Relaxed structures from a DFT study of the aqueous equilibrium [Fe(NH3)2(H2O)4]²⁺ ⇌ [Fe(NH3)2(OH)(H2O)2]⁺ + H2O + H⁺

They can include metastable forms and fragments. Learned potentials proposed many of the starting structures.

A dissolved species (1 Fe, 14 H, 2 N and 4 O atoms, charge +2, quintet), relaxed in B3LYP-D4 in a continuum of water:
21
pbc="F F F"
Fe 0.054 0.035 -0.009
N 1.37 1.451 -0.971
H 0.921 1.89 -1.78
H 2.232 1.018 -1.315
H 1.654 2.21 -0.347
N -1.275 -1.385 0.937
H -2.116 -0.943 1.319
H -0.818 -1.864 1.718
H -1.595 -2.114 0.294
O 1.637 -0.451 1.442
O 0.829 -1.54 -1.344
O -1.531 0.523 -1.463
O -0.647 1.636 1.334
H 1.914 0.263 2.039
H 2.461 -0.814 1.08
H 0.968 -2.42 -0.96
H 0.342 -1.695 -2.17
H -2.352 0.896 -1.102
H -1.816 -0.2 -2.044
H -0.773 1.404 2.268
H -1.458 2.101 1.075

A dissolved species (1 Fe, 12 H, 2 N and 3 O atoms, charge +2, quintet), relaxed in B3LYP-D4 in a continuum of water:
18
pbc="F F F"
Fe -0.002 0.004 0.06
N -1.757 -0.761 -0.834
H -1.637 -0.842 -1.849
H -2.577 -0.164 -0.688
H -2.008 -1.696 -0.497
N 1.783 0.548 -0.914
H 1.644 1.3 -1.596
H 2.212 -0.235 -1.416
H 2.486 0.887 -0.248
O -0.813 2.025 -0.059
O 0.695 -2.024 0.45
O -0.119 0.23 2.139
H -0.354 2.729 0.427
H -1.001 2.394 -0.937
H 1.465 -2.138 1.031
H 0.857 -2.602 -0.313
H -0.161 -0.549 2.719
H -0.715 0.893 2.525

A dissolved species (1 Fe, 14 H, 2 N and 4 O atoms, charge +2, quintet), relaxed in B3LYP-D4 in a continuum of water:
21
pbc="F F F"
Fe 0.022 0.018 -0.058
N 1.257 -0.011 -1.828
H 1.717 0.887 -2.001
H 0.727 -0.235 -2.674
H 2 -0.71 -1.755
N -1.205 0.038 1.72
H -0.667 0.234 2.569
H -1.684 -0.853 1.877
H -1.933 0.755 1.663
O 1.157 -1.686 0.768
O -1.114 1.718 -0.881
O -1.391 -1.354 -1.048
O 1.443 1.431 0.861
H 1.597 -1.545 1.621
H 0.674 -2.522 0.868
H -0.633 2.553 -0.999
H -1.582 1.574 -1.719
H -1.267 -2.304 -0.888
H -2.336 -1.192 -0.896
H 2.147 1.049 1.41
H 1.071 2.154 1.391

A dissolved species (1 Fe, 14 H, 2 N and 4 O atoms, charge +2, quintet), relaxed in B3LYP-D4 in a continuum of water:
21
pbc="F F F"
Fe 0.028 -0.062 -0.012
N -2.006 -0.562 0.515
H -2.087 -1.478 0.965
H -2.403 0.118 1.169
H -2.628 -0.58 -0.298
N 0.183 1.827 1.037
H -0.678 2.037 1.549
H 0.941 1.843 1.726
H 0.345 2.619 0.409
O -0.66 0.884 -1.875
O 0.751 -1.238 1.703
O 0.215 -1.904 -1.187
O 2.137 0.274 -0.6
H -0.997 1.793 -1.822
H -0.042 0.882 -2.624
H 0.649 -0.844 2.584
H 1.675 -1.533 1.66
H 0.149 -2.742 -0.702
H -0.377 -2 -1.95
H 2.323 1.099 -1.077
H 2.481 -0.433 -1.171

A dissolved species (1 Fe, 10 H, 2 N and 2 O atoms, charge +2, quintet), relaxed in B3LYP-D4 in a continuum of water:
15
pbc="F F F"
Fe -0.013 -0.008 0.009
N 0.472 -1.802 0.928
H 1.281 -2.262 0.497
H -0.298 -2.48 0.904
H 0.707 -1.663 1.917
N -1.455 1.306 0.715
H -1.634 2.082 0.069
H -2.353 0.833 0.862
H -1.196 1.727 1.614
O -0.373 -0.445 -1.975
O 1.701 1.114 -0.255
H 0.361 -0.665 -2.572
H 2.164 1.505 0.504
H -1.122 -1.006 -2.24
H 1.757 1.763 -0.977

A dissolved species with 12 outer waters (1 Fe, 38 H, 2 N and 16 O atoms, charge +2, quintet), relaxed in B3LYP-D4 in a continuum of water:
57
pbc="F F F"
Fe 0.788 -0.12 -0.099
N 2.353 -0.173 -1.608
H 3.264 -0.218 -1.143
H 2.37 0.644 -2.222
H 2.283 -0.993 -2.214
N -0.663 -0.081 1.513
H -0.234 0.206 2.395
H -1.085 -0.998 1.673
H -1.433 0.567 1.336
O 1.658 -1.957 0.712
O -0.067 1.668 -1.094
O -0.573 -1.43 -1.268
O 2.076 1.192 1.146
H 2.22 -1.932 1.521
H 0.989 -2.667 0.814
H 0.381 2.474 -0.747
H 0.037 1.671 -2.085
H -0.535 -2.323 -0.853
H -1.518 -1.143 -1.149
H 3.032 0.989 0.995
H 1.914 2.14 0.935
O 3.4 -1.555 2.776
H 2.962 -0.864 3.334
H 3.769 -2.213 3.383
O 4.527 0.07 0.823
H 5.343 0.505 1.114
H 4.31 -0.576 1.535
O -1.292 3.474 1.896
H -1.188 2.914 2.68
H -1.824 2.935 1.266
O -5.012 -1.103 -2.628
H -5.918 -0.913 -2.337
H -4.894 -0.559 -3.424
O -2.965 -2.675 1.194
H -3.063 -2.308 2.085
H -3.072 -1.907 0.58
O -2.566 1.981 -0.117
H -1.699 1.92 -0.597
H -3.114 2.59 -0.635
O 0.255 1.509 -3.751
H -0.461 1.897 -4.275
H 0.192 0.53 -3.9
O -0.529 -3.612 0.429
H -1.414 -3.355 0.795
H -0.583 -4.556 0.22
O 1.032 3.613 0.484
H 1.365 4.514 0.36
H 0.223 3.678 1.055
O 2.129 0.6 3.846
H 1.979 0.898 2.917
H 1.246 0.444 4.213
O 0.175 -1.211 -3.887
H -0.137 -1.379 -2.964
H -0.497 -1.603 -4.463
O -3.096 -0.687 -0.699
H -3.797 -0.785 -1.386
H -3.044 0.271 -0.477

A dissolved species (1 Fe, 11 H, 2 N and 3 O atoms, charge +1, quintet), relaxed in B3LYP-D4 in a continuum of water:
17
pbc="F F F"
Fe 0.282 0.23 0.036
N -1.671 0.591 0.848
H -2.015 -0.173 1.437
H -2.384 0.754 0.132
H -1.663 1.427 1.44
N 0.265 -1.491 -1.243
H 1.195 -1.644 -1.645
H -0.378 -1.404 -2.036
H 0.018 -2.357 -0.757
O 1.822 1.337 0.356
O 0.635 -1.184 1.771
O -0.343 1.456 -1.763
H 2.358 1.073 1.117
H 0.646 -0.77 2.648
H -0.521 2.391 -1.575
H 0.297 1.464 -2.492
H 1.457 -1.699 1.726

A dissolved species (1 Fe, 9 H, 2 N and 2 O atoms, charge +1, quintet), relaxed in B3LYP-D4 in a continuum of water:
14
pbc="F F F"
Fe -0.023 0.485 -0.283
N 1.985 -0.008 0.16
H 2.089 -0.957 0.533
H 2.57 0.038 -0.68
H 2.413 0.622 0.845
N -1.083 0.17 1.526
H -0.764 0.762 2.298
H -2.08 0.369 1.402
H -1.022 -0.798 1.855
O -0.59 -1.396 -1.169
O -0.423 1.838 -1.546
H -1.539 -1.57 -1.28
H -0.181 -1.637 -2.016
H -1.354 2.083 -1.646

A dissolved species (1 Fe, 11 H, 2 N and 3 O atoms, charge +1, quintet), relaxed in B3LYP-D4 in a continuum of water:
17
pbc="F F F"
Fe -0.222 -0.198 0.223
N -0.293 0.028 -1.921
H -1.267 0.009 -2.239
H 0.191 -0.718 -2.429
H 0.098 0.913 -2.255
N -0.401 1.986 0.518
H 0.297 2.506 -0.021
H -0.276 2.266 1.495
H -1.313 2.347 0.228
O -1.673 -0.784 1.348
O 1.822 -0.042 0.891
O 0.418 -2.334 -0.205
H -2.15 -0.075 1.803
H 2.088 0.652 1.514
H 2.306 -0.841 1.155
H 0.614 -2.86 0.587
H -0.239 -2.855 -0.693

A dissolved species with 12 outer waters (1 Fe, 35 H, 2 N and 15 O atoms, charge +1, quintet), relaxed in B3LYP-D4 in a continuum of water:
53
pbc="F F F"
Fe -0.455 0.149 0.025
N -2.365 0.928 0.63
H -2.466 0.979 1.646
H -3.131 0.337 0.288
H -2.534 1.868 0.268
N -0.467 -1.653 -1.118
H 0.439 -1.765 -1.579
H -1.173 -1.644 -1.858
H -0.623 -2.5 -0.568
O 1.134 1.2 0.482
O -0.491 -1.047 1.895
O -0.768 1.265 -1.901
H 1.851 0.688 0.904
H -0.531 -0.397 2.639
H -0.814 2.214 -1.625
H 0.058 1.143 -2.427
H 0.301 -1.623 2.022
O -0.784 1.024 3.644
H -0.221 1.077 4.431
H -0.533 1.804 3.093
O 1.705 -2.655 1.972
H 1.822 -3.142 1.113
H 1.861 -3.301 2.677
O -2.802 -0.301 -2.883
H -2.14 0.373 -2.6
H -3.387 0.154 -3.507
O 1.713 0.711 -2.95
H 2.09 1.494 -2.467
H 1.982 0.813 -3.876
O -1.031 3.722 -0.723
H -0.697 3.586 0.194
H -0.547 4.492 -1.058
O 3.035 -1.293 -1.416
H 2.545 -0.633 -1.953
H 3.145 -0.892 -0.526
O -0.063 3.047 1.845
H 0.515 2.361 1.371
H 0.545 3.706 2.21
O 2.443 2.665 -1.254
H 1.917 2.147 -0.563
H 1.93 3.472 -1.411
O -4.207 -1.286 -0.654
H -3.673 -1.002 -1.428
H -3.602 -1.8 -0.074
O 2.172 -3.714 -0.475
H 1.395 -4.047 -0.949
H 2.417 -2.87 -0.933
O 3.245 -0.501 1.286
H 2.809 -1.292 1.684
H 4.08 -0.381 1.761
O -2.609 -2.681 1.192
H -3.143 -2.903 1.969
H -1.891 -2.097 1.532

A dissolved species with 12 outer waters (1 Fe, 37 H, 2 N and 16 O atoms, charge +1, quintet), relaxed in B3LYP-D4 in a continuum of water:
56
pbc="F F F"
Fe -0.429 0.267 -0.262
N -2.469 0.524 0.564
H -2.626 -0.008 1.422
H -3.185 0.229 -0.104
H -2.673 1.501 0.788
N -1.101 -1.471 -1.402
H -0.497 -1.704 -2.195
H -2.031 -1.293 -1.79
H -1.17 -2.317 -0.834
O 0.376 1.952 0.551
O 0.182 -1.01 1.46
O -1.1 1.439 -2.142
H 0.04 2.098 1.454
H -0.345 -0.769 2.264
H -1.039 2.39 -1.895
H -0.436 1.28 -2.851
H 1.134 -0.899 1.713
O 1.642 -0.096 -1.248
H 1.92 -1.046 -1.231
H 2.305 0.413 -0.732
O -2.745 3.659 1.199
H -3.202 4.489 1.401
H -2.119 3.866 0.461
O 2.122 -2.759 -1.369
H 1.552 -3.152 -0.65
H 3.008 -3.129 -1.245
O 2.819 -0.716 2.096
H 3.318 -1.409 1.639
H 3.003 0.112 1.588
O -0.853 3.792 -0.769
H -0.273 3.145 -0.231
H -0.306 4.566 -0.965
O 0.937 -2.363 -3.907
H 0.955 -1.387 -3.984
H 1.399 -2.55 -3.063
O 1.785 -5.132 2.492
H 2.56 -4.67 2.85
H 1.233 -5.312 3.27
O 2.907 1.521 0.567
H 1.927 1.813 0.614
H 3.452 2.319 0.508
O -3.599 0.359 -2.579
H -2.721 0.797 -2.495
H -3.791 0.363 -3.528
O 0.462 -3.608 0.57
H 0.288 -2.728 0.979
H 0.917 -4.134 1.266
O -1.086 2.497 3.038
H -1.736 2.975 2.464
H -0.846 3.118 3.741
O 0.929 0.511 -3.755
H 1.359 0.364 -2.872
H 1.549 1.05 -4.27
O -1.361 -0.178 3.536
H -1.295 0.804 3.444
H -1.047 -0.374 4.431
